Relaxed crystal structures

Li2ReAl (P4/nmm), relaxed in r2SCAN:
{"group": "P4/nmm", "origin": 2, "cell": {"a": 2.986, "c": 14.699}, "sites": [["Re", "2c", 0.25, 0.25, 0.0521], ["Al", "2c", 0.25, 0.25, 0.8368], ["Li", "2c", 0.25, 0.25, 0.2813], ["Li", "2c", 0.25, 0.25, 0.5774]]}

Li3OsAl2 (P4/nmm), relaxed in r2SCAN:
{"group": "P4/nmm", "origin": 2, "cell": {"a": 3.111, "c": 20.744}, "sites": [["Al", "2c", 0.25, 0.25, 0.0366], ["Os", "2c", 0.25, 0.25, 0.9015], ["Al", "2c", 0.25, 0.25, 0.1674], ["Li", "2c", 0.25, 0.25, 0.7507], ["Li", "2c", 0.25, 0.25, 0.3453], ["Li", "2c", 0.25, 0.25, 0.5512]]}

NaLiReAl (P4/nmm), no spin, relaxed in r2SCAN:
{"group": "P4/nmm", "origin": 2, "cell": {"a": 3.03, "c": 16.309}, "sites": [["Re", "2c", 0.25, 0.25, 0.0468], ["Al", "2c", 0.25, 0.25, 0.8565], ["Li", "2c", 0.25, 0.25, 0.2492], ["Na", "2c", 0.25, 0.25, 0.5939]]}

Li2WAl (P4/nmm), relaxed in r2SCAN:
{"group": "P4/nmm", "origin": 2, "cell": {"a": 3.207, "c": 13.462}, "sites": [["W", "2c", 0.25, 0.25, 0.0514], ["Al", "2c", 0.25, 0.25, 0.8367], ["Li", "2c", 0.25, 0.25, 0.2835], ["Li", "2c", 0.25, 0.25, 0.5742]]}

Li3MoAl2 (P4/nmm), no spin, relaxed in r2SCAN:
{"group": "P4/nmm", "origin": 2, "cell": {"a": 3.19, "c": 20.895}, "sites": [["Al", "2c", 0.25, 0.25, 0.0365], ["Mo", "2c", 0.25, 0.25, 0.8963], ["Al", "2c", 0.25, 0.25, 0.1717], ["Li", "2c", 0.25, 0.25, 0.7468], ["Li", "2c", 0.25, 0.25, 0.3484], ["Li", "2c", 0.25, 0.25, 0.5501]]}

Li2MoAl (P4/nmm), relaxed in r2SCAN:
{"group": "P4/nmm", "origin": 2, "cell": {"a": 3.179, "c": 13.722}, "sites": [["Mo", "2c", 0.25, 0.25, 0.0503], ["Al", "2c", 0.25, 0.25, 0.8391], ["Li", "2c", 0.25, 0.25, 0.2817], ["Li", "2c", 0.25, 0.25, 0.575]]}

Li2MoReAl2 (P4/nmm), relaxed in r2SCAN:
{"group": "P4/nmm", "origin": 2, "cell": {"a": 3.094, "c": 20.472}, "sites": [["Al", "2c", 0.25, 0.25, 0.0379], ["Re", "2c", 0.25, 0.25, 0.8925], ["Mo", "2c", 0.25, 0.25, 0.1804], ["Al", "2c", 0.25, 0.25, 0.7402], ["Li", "2c", 0.25, 0.25, 0.3432], ["Li", "2c", 0.25, 0.25, 0.5559]]}

Li2NbReAl2 (P4/nmm), no spin, relaxed in r2SCAN:
{"group": "P4/nmm", "origin": 2, "cell": {"a": 3.205, "c": 19.831}, "sites": [["Al", "2c", 0.25, 0.25, 0.0367], ["Re", "2c", 0.25, 0.25, 0.893], ["Nb", "2c", 0.25, 0.25, 0.1811], ["Al", "2c", 0.25, 0.25, 0.7356], ["Li", "2c", 0.25, 0.25, 0.3473], ["Li", "2c", 0.25, 0.25, 0.5536]]}

NbRe2Al (Fm-3m), no spin, relaxed in r2SCAN:
{"group": "Fm-3m", "cell": {"a": 6.248}, "sites": [["Al", "4a", 0, 0, 0], ["Nb", "4b", 0.5, 0.5, 0.5], ["Re", "8c", 0.25, 0.25, 0.25]]}

Li2NbReAl2 (P4/nmm), relaxed in r2SCAN:
{"group": "P4/nmm", "origin": 2, "cell": {"a": 3.207, "c": 19.797}, "sites": [["Al", "2c", 0.25, 0.25, 0.0367], ["Re", "2c", 0.25, 0.25, 0.8929], ["Nb", "2c", 0.25, 0.25, 0.1813], ["Al", "2c", 0.25, 0.25, 0.7356], ["Li", "2c", 0.25, 0.25, 0.3475], ["Li", "2c", 0.25, 0.25, 0.5534]]}
